Relaxed structures: I4/mcm W5Si3(100) on Fm-3m CaSe(100)

2 cells of W5Si3(100) on 5 of CaSe(100), with [001] along [01-3]; the film is strained by −2.4% and −5.0% in the plane and +3.1% along its normal. The learned potential PET-MAD placed the film on the substrate, for up to three pairs of terminations. DFT then relaxed up to 6 Å on each side of the interface, with the rest of the substrate held and the rest of the film rigid, and the same atoms of each slab alone.

The interface (35 Ca, 35 Se, 36 Si and 60 W atoms), relaxed in r2SCAN+rVV10:
166
Lattice="4.1864 8.3727 0 -8.3727 4.1864 0 0 0 48" pbc="T T F"
Se -2.093 2.092 6.566
Se -6.279 6.279 6.566
Se -2.093 6.279 6.566
Se 2.094 6.279 6.566
Se -2.093 10.465 6.566
Ca -8.372 4.185 6.678
Ca -4.186 4.185 6.678
Ca 0.001 4.185 6.678
Ca -4.186 8.372 6.678
Ca 0.001 8.372 6.678
Ca -2.093 2.093 9.532
Ca -6.279 6.279 9.532
Ca -2.093 6.279 9.532
Ca 2.094 6.279 9.532
Ca -2.093 10.466 9.532
Se -4.188 4.186 9.573
Se -0.002 4.186 9.573
Se -4.188 8.372 9.573
Se -0.002 8.372 9.573
Se 4.185 8.372 9.573
Ca 0 0 12.511
Se -2.093 2.093 12.511
Ca -4.186 4.186 12.511
Ca 0 4.186 12.511
Se -6.279 6.279 12.511
Se -2.093 6.28 12.511
Se 2.093 6.279 12.511
Ca -4.186 8.373 12.511
Ca 0 8.373 12.511
Se -2.093 10.466 12.511
Se 0 0 15.471
Ca -2.093 2.093 15.471
Se -4.186 4.186 15.471
Se 0 4.186 15.471
Ca -6.279 6.279 15.471
Ca -2.093 6.28 15.471
Ca 2.093 6.279 15.471
Se -4.186 8.373 15.471
Se 0 8.373 15.471
Ca -2.093 10.466 15.471
Ca 0 0 18.431
Se -2.093 2.093 18.431
Ca -4.186 4.186 18.431
Ca 0 4.186 18.431
Se -6.279 6.279 18.431
Se -2.093 6.28 18.431
Se 2.093 6.279 18.431
Ca -4.186 8.373 18.431
Ca 0 8.373 18.431
Se -2.093 10.466 18.431
Se -4.189 4.188 21.333
Ca -6.332 6.279 21.341
Ca -2.043 6.282 21.342
Se -4.186 8.373 21.333
Ca -2.03 2.1 21.419
Se -0.001 4.188 21.395
Ca 2.029 6.275 21.419
Se -0.008 8.419 21.443
Ca -2.095 10.468 21.353
Se -4.182 12.516 21.444
Ca -3.957 4.23 24.153
Ca -4.422 8.335 24.151
Se -6.304 6.164 24.286
Se -2.077 6.402 24.287
Se -1.989 2.133 24.372
Se 1.981 6.244 24.371
Ca 4.09 8.331 24.485
Ca 0.084 8.419 24.473
Se -2.097 10.471 24.467
Ca -0.002 4.188 25.241
W -5.411 5.602 26.648
W -2.971 6.97 26.649
W -5.186 2.885 26.784
W -3.195 9.685 26.783
Si -7.39 3.951 27.51
Si -3.213 4.452 27.473
Si -5.168 8.12 27.472
Si -0.991 8.621 27.509
W -3.506 2.028 28.544
W -1.433 6.185 28.517
W -6.949 6.388 28.515
W -4.876 10.544 28.542
Si -1.047 2.095 28.985
Si -0.005 4.193 28.96
Si 1.037 6.292 28.984
Si 2.089 8.379 29.004
W -5.264 4.206 29.249
W -4.191 6.286 29.249
W -3.117 8.367 29.25
W -2.098 10.473 29.223
W -2.395 4.088 29.972
W -8.08 4.314 29.992
W -0.302 8.259 29.992
W -5.987 8.485 29.971
Si -4.351 2.45 30.908
Si -6.131 5.952 30.914
Si -2.25 6.622 30.916
Si -4.031 10.123 30.907
W -2.187 1.359 31.378
W 0.077 2.847 31.367
W -0.086 5.539 31.368
W 2.177 7.027 31.377
W -6.419 3.472 31.949
W -4.326 7.658 31.95
W -1.963 9.101 31.949
W -4.056 4.916 31.95
Si -0.179 0.355 32.512
Si -1.926 3.849 32.505
Si 1.917 4.539 32.505
Si 0.17 8.032 32.512
W -3.882 2.21 33.392
W -6.593 6.179 33.389
W -1.788 6.397 33.392
W -4.5 10.366 33.389
W -1.054 2.097 34.164
Si -5.24 4.193 34.165
W -0.005 4.189 34.167
Si -4.193 6.287 34.164
W 1.039 6.284 34.164
Si -3.147 8.379 34.165
W 2.088 8.376 34.167
Si -2.1 10.473 34.164
W -7.64 4.085 34.941
W -2.837 4.303 34.938
W -5.547 8.271 34.941
W -0.744 8.489 34.938
Si -2.995 1.764 35.821
Si 0.888 2.433 35.823
Si -0.902 5.951 35.821
Si 2.982 6.619 35.823
W -5.127 2.832 36.348
W -3.034 7.018 36.348
W -5.348 5.558 36.351
W -3.255 9.745 36.351
W -0.997 0.764 36.963
W -1.108 3.437 36.961
W 1.097 4.951 36.963
W 0.986 7.623 36.961
Si -7.196 3.864 37.382
Si -3.28 4.523 37.379
Si -5.103 8.05 37.382
Si -1.187 8.709 37.379
W -3.416 1.978 38.328
W -1.323 6.164 38.328
W -7.056 6.412 38.33
W -4.963 10.598 38.33
W -5.238 4.195 39.021
W -4.189 6.287 39.02
W -3.145 8.381 39.021
W -2.096 10.474 39.02
Si -1.052 2.1 39.41
Si -0.004 4.191 39.404
Si 1.041 6.287 39.41
Si 2.089 8.377 39.404
W -2.464 4.119 39.747
W -0.371 8.305 39.747
W -8.006 4.271 39.753
W -5.913 8.457 39.753
Si -4.138 2.338 40.795
Si -6.332 6.053 40.803
Si -2.044 6.524 40.795
Si -4.238 10.239 40.803
W -6.315 3.435 41.475
W -4.145 4.966 41.472
W -4.222 7.621 41.475
W -2.051 9.152 41.472

The strained slab of I4/mcm W5Si3(100) alone (36 Si and 60 W atoms), relaxed in r2SCAN+rVV10:
96
Lattice="4.1864 8.3727 0 -8.3727 4.1864 0 0 0 28" pbc="T T F"
W -5.149 2.839 6.674
W -5.335 5.548 6.673
W -3.056 7.026 6.674
W -3.241 9.735 6.673
Si -7.404 3.967 7.21
Si -3.08 4.421 7.209
Si -5.311 8.153 7.21
Si -0.987 8.608 7.209
W -3.493 2.011 8.386
W -1.4 6.198 8.386
W -6.991 6.377 8.385
W -4.897 10.563 8.385
Si -1.056 2.101 8.803
Si -0.009 4.194 8.804
Si 1.038 6.287 8.803
Si 2.084 8.38 8.804
W -5.242 4.194 9.064
W -4.195 6.287 9.064
W -3.149 8.38 9.064
W -2.102 10.474 9.064
W -2.405 4.084 9.807
W -8.08 4.305 9.807
W -0.311 8.27 9.807
W -5.987 8.491 9.807
Si -4.357 2.443 10.745
Si -6.127 5.945 10.744
Si -2.264 6.63 10.745
Si -4.034 10.131 10.744
W -2.189 1.36 11.204
W 0.077 2.842 11.203
W -0.095 5.546 11.204
W 2.17 7.029 11.203
W -6.418 3.474 11.783
W -4.066 4.915 11.783
W -4.324 7.66 11.783
W -1.973 9.101 11.783
Si -0.18 0.354 12.342
Si -1.931 3.849 12.342
Si 1.913 4.54 12.342
Si 0.162 8.035 12.342
W -3.886 2.211 13.226
W -6.598 6.18 13.223
W -1.793 6.398 13.226
W -4.504 10.367 13.223
W -1.058 2.098 13.998
Si -5.244 4.194 13.999
W -0.01 4.19 14
Si -4.197 6.287 13.998
W 1.035 6.285 13.998
Si -3.151 8.38 13.999
W 2.084 8.377 14
Si -2.104 10.474 13.998
W -7.644 4.086 14.775
W -2.842 4.304 14.771
W -5.551 8.272 14.775
W -0.749 8.49 14.771
Si -2.999 1.765 15.655
Si 0.884 2.434 15.656
Si -0.906 5.952 15.655
Si 2.977 6.62 15.656
W -5.131 2.833 16.182
W -5.353 5.559 16.184
W -3.038 7.019 16.182
W -3.259 9.745 16.184
W -1.001 0.765 16.797
W -1.112 3.438 16.795
W 1.092 4.952 16.797
W 0.981 7.624 16.795
Si -7.2 3.865 17.216
Si -3.284 4.524 17.212
Si -5.107 8.051 17.216
Si -1.191 8.71 17.212
W -3.42 1.978 18.162
W -1.327 6.165 18.162
W -7.061 6.413 18.164
W -4.967 10.599 18.164
W -5.242 4.196 18.855
W -4.193 6.288 18.854
W -3.149 8.382 18.855
W -2.1 10.474 18.854
Si -1.056 2.101 19.244
Si -0.009 4.192 19.237
Si 1.037 6.287 19.244
Si 2.085 8.378 19.237
W -2.469 4.12 19.581
W -8.01 4.271 19.587
W -0.375 8.306 19.581
W -5.917 8.458 19.587
Si -4.142 2.339 20.629
Si -6.336 6.054 20.636
Si -2.049 6.525 20.629
Si -4.243 10.24 20.636
W -6.319 3.436 21.309
W -4.149 4.966 21.306
W -4.226 7.622 21.309
W -2.056 9.153 21.306
